Relaxed crystal structures

Ga15SbN16 (P3m1), relaxed in r2SCANh:
{"group": "P3m1", "cell": {"a": 6.388, "c": 10.555}, "sites": [["Ga", "1a", 0, 0, 0], ["Ga", "1a", 0, 0, 0.4979], ["Ga", "1b", "1/3", "2/3", 0.7265], ["Ga", "3d", 0.4994, 0.5006, 0.9872], ["Ga", "3d", 0.5036, 0.4964, 0.5094], ["Ga", "3d", 0.8328, 0.1672, 0.248], ["Ga", "3d", 0.8345, 0.1655, 0.7521], ["Sb", "1b", "1/3", "2/3", 0.2554], ["N", "1a", 0, 0, 0.1881], ["N", "1a", 0, 0, 0.6846], ["N", "1b", "1/3", "2/3", 0.51], ["N", "1b", "1/3", "2/3", 0.9298], ["N", "3d", 0.5058, 0.4942, 0.1745], ["N", "3d", 0.5072, 0.4928, 0.695], ["N", "3d", 0.8321, 0.1679, 0.435], ["N", "3d", 0.8358, 0.1642, 0.9368]]}

YGa15N16 (P3m1), no spin, relaxed in r2SCANh:
{"group": "P3m1", "cell": {"a": 6.424, "c": 10.446}, "sites": [["Ga", "1a", 0, 0, 0], ["Ga", "1a", 0, 0, 0.4979], ["Ga", "1b", "1/3", "2/3", 0.7498], ["Ga", "3d", 0.5028, 0.4972, 0.9951], ["Ga", "3d", 0.502, 0.498, 0.5068], ["Ga", "3d", 0.831, 0.169, 0.2474], ["Ga", "3d", 0.8345, 0.1655, 0.7505], ["Y", "1b", "1/3", "2/3", 0.2533], ["N", "1a", 0, 0, 0.1892], ["N", "1a", 0, 0, 0.6859], ["N", "1b", "1/3", "2/3", 0.4639], ["N", "1b", "1/3", "2/3", 0.9398], ["N", "3d", 0.5132, 0.4868, 0.1791], ["N", "3d", 0.5015, 0.4985, 0.6929], ["N", "3d", 0.8326, 0.1674, 0.4379], ["N", "3d", 0.8351, 0.1649, 0.9361]]}

BiGa15N16 (P3m1), relaxed in r2SCANh:
{"group": "P3m1", "cell": {"a": 6.416, "c": 10.549}, "sites": [["Bi", "1a", 0, 0, 0], ["Ga", "1a", 0, 0, 0.4824], ["Ga", "1b", "1/3", "2/3", 0.2377], ["Ga", "1b", "1/3", "2/3", 0.7402], ["Ga", "3d", 0.4985, 0.5015, 0.4916], ["Ga", "3d", 0.5016, 0.4984, 0.9875], ["Ga", "3d", 0.8301, 0.1699, 0.2502], ["Ga", "3d", 0.8318, 0.1682, 0.7306], ["N", "1a", 0, 0, 0.2295], ["N", "1a", 0, 0, 0.6746], ["N", "1b", "1/3", "2/3", 0.4247], ["N", "1b", "1/3", "2/3", 0.9288], ["N", "3d", 0.4975, 0.5025, 0.6757], ["N", "3d", 0.5013, 0.4987, 0.1766], ["N", "3d", 0.8195, 0.1805, 0.9142], ["N", "3d", 0.8293, 0.1707, 0.435]]}

Ga15BN16 (P3m1), relaxed in r2SCANh:
{"group": "P3m1", "cell": {"a": 6.28, "c": 10.212}, "sites": [["Ga", "1a", 0, 0, 0], ["Ga", "1a", 0, 0, 0.4963], ["Ga", "1b", "1/3", "2/3", 0.2465], ["Ga", "3d", 0.4964, 0.5036, 0.5039], ["Ga", "3d", 0.4976, 0.5024, 0.9906], ["Ga", "3d", 0.8318, 0.1682, 0.2477], ["Ga", "3d", 0.8353, 0.1647, 0.7483], ["B", "1b", "1/3", "2/3", 0.7515], ["N", "1a", 0, 0, 0.1893], ["N", "1a", 0, 0, 0.6844], ["N", "1b", "1/3", "2/3", 0.4339], ["N", "1b", "1/3", "2/3", 0.91], ["N", "3d", 0.4809, 0.5191, 0.6957], ["N", "3d", 0.499, 0.501, 0.1817], ["N", "3d", 0.8312, 0.1688, 0.4394], ["N", "3d", 0.8342, 0.1658, 0.936]]}

Ga16AsN15 (P3m1), relaxed in r2SCANh:
{"group": "P3m1", "cell": {"a": 6.453, "c": 10.52}, "sites": [["Ga", "1a", 0, 0, 0], ["Ga", "1a", 0, 0, 0.4657], ["Ga", "1b", "1/3", "2/3", 0.2109], ["Ga", "1b", "1/3", "2/3", 0.7156], ["Ga", "3d", 0.4978, 0.5022, 0.4607], ["Ga", "3d", 0.5015, 0.4985, 0.9652], ["Ga", "3d", 0.8172, 0.1828, 0.7034], ["Ga", "3d", 0.8308, 0.1692, 0.2204], ["As", "1a", 0, 0, 0.785], ["N", "1a", 0, 0, 0.277], ["N", "1b", "1/3", "2/3", 0.023], ["N", "1b", "1/3", "2/3", 0.5271], ["N", "3d", 0.4977, 0.5023, 0.2765], ["N", "3d", 0.5008, 0.4992, 0.7757], ["N", "3d", 0.8289, 0.1711, 0.036], ["N", "3d", 0.8302, 0.1698, 0.5183]]}

Ga16PN15 (P3m1), relaxed in r2SCANh:
{"group": "P3m1", "cell": {"a": 6.436, "c": 10.489}, "sites": [["Ga", "1a", 0, 0, 0], ["Ga", "1a", 0, 0, 0.4722], ["Ga", "1b", "1/3", "2/3", 0.2179], ["Ga", "1b", "1/3", "2/3", 0.7221], ["Ga", "3d", 0.4982, 0.5018, 0.4678], ["Ga", "3d", 0.5013, 0.4987, 0.9716], ["Ga", "3d", 0.8195, 0.1805, 0.7118], ["Ga", "3d", 0.8314, 0.1686, 0.226], ["P", "1a", 0, 0, 0.789], ["N", "1a", 0, 0, 0.2836], ["N", "1b", "1/3", "2/3", 0.0299], ["N", "1b", "1/3", "2/3", 0.5336], ["N", "3d", 0.4981, 0.5019, 0.2829], ["N", "3d", 0.5007, 0.4993, 0.7824], ["N", "3d", 0.8297, 0.1703, 0.0409], ["N", "3d", 0.8306, 0.1694, 0.5261]]}

InGa15N16 (P3m1), relaxed in r2SCANh:
{"group": "P3m1", "cell": {"a": 6.397, "c": 10.408}, "sites": [["In", "1a", 0, 0, 0], ["Ga", "1a", 0, 0, 0.4985], ["Ga", "1b", "1/3", "2/3", 0.2474], ["Ga", "1b", "1/3", "2/3", 0.7486], ["Ga", "3d", 0.4992, 0.5008, 0.4987], ["Ga", "3d", 0.501, 0.499, 0.9975], ["Ga", "3d", 0.8318, 0.1682, 0.2524], ["Ga", "3d", 0.8318, 0.1682, 0.7453], ["N", "1a", 0, 0, 0.203], ["N", "1a", 0, 0, 0.6875], ["N", "1b", "1/3", "2/3", 0.4354], ["N", "1b", "1/3", "2/3", 0.9375], ["N", "3d", 0.4989, 0.5011, 0.6853], ["N", "3d", 0.5004, 0.4996, 0.1868], ["N", "3d", 0.8235, 0.1765, 0.9311], ["N", "3d", 0.8325, 0.1675, 0.4394]]}

ScGa15N16 (P3m1), relaxed in r2SCANh:
{"group": "P3m1", "cell": {"a": 6.391, "c": 10.376}, "sites": [["Sc", "1a", 0, 0, 0], ["Ga", "1a", 0, 0, 0.4987], ["Ga", "1b", "1/3", "2/3", 0.2488], ["Ga", "1b", "1/3", "2/3", 0.7499], ["Ga", "3d", 0.4994, 0.5006, 0.499], ["Ga", "3d", 0.5011, 0.4989, 0.9998], ["Ga", "3d", 0.8316, 0.1684, 0.2512], ["Ga", "3d", 0.8326, 0.1674, 0.7462], ["N", "1a", 0, 0, 0.309], ["N", "1a", 0, 0, 0.8003], ["N", "1b", "1/3", "2/3", 0.0598], ["N", "1b", "1/3", "2/3", 0.5616], ["N", "3d", 0.4991, 0.5009, 0.3116], ["N", "3d", 0.5003, 0.4997, 0.8103], ["N", "3d", 0.8263, 0.1737, 0.0646], ["N", "3d", 0.8328, 0.1672, 0.5584]]}

Ga15AlN16 (P3m1), relaxed in r2SCANh:
{"group": "P3m1", "cell": {"a": 6.341, "c": 10.315}, "sites": [["Ga", "1a", 0, 0, 0], ["Ga", "1a", 0, 0, 0.4998], ["Ga", "1b", "1/3", "2/3", 0.2499], ["Ga", "3d", 0.4994, 0.5006, 0.5009], ["Ga", "3d", 0.4997, 0.5003, 0.9989], ["Ga", "3d", 0.8331, 0.1669, 0.25], ["Ga", "3d", 0.8333, 0.1667, 0.75], ["Al", "1b", "1/3", "2/3", 0.7503], ["N", "1a", 0, 0, 0.311], ["N", "1a", 0, 0, 0.8116], ["N", "1b", "1/3", "2/3", 0.0615], ["N", "1b", "1/3", "2/3", 0.5664], ["N", "3d", 0.4967, 0.5033, 0.8097], ["N", "3d", 0.4998, 0.5002, 0.312], ["N", "3d", 0.833, 0.167, 0.0609], ["N", "3d", 0.8334, 0.1666, 0.5614]]}
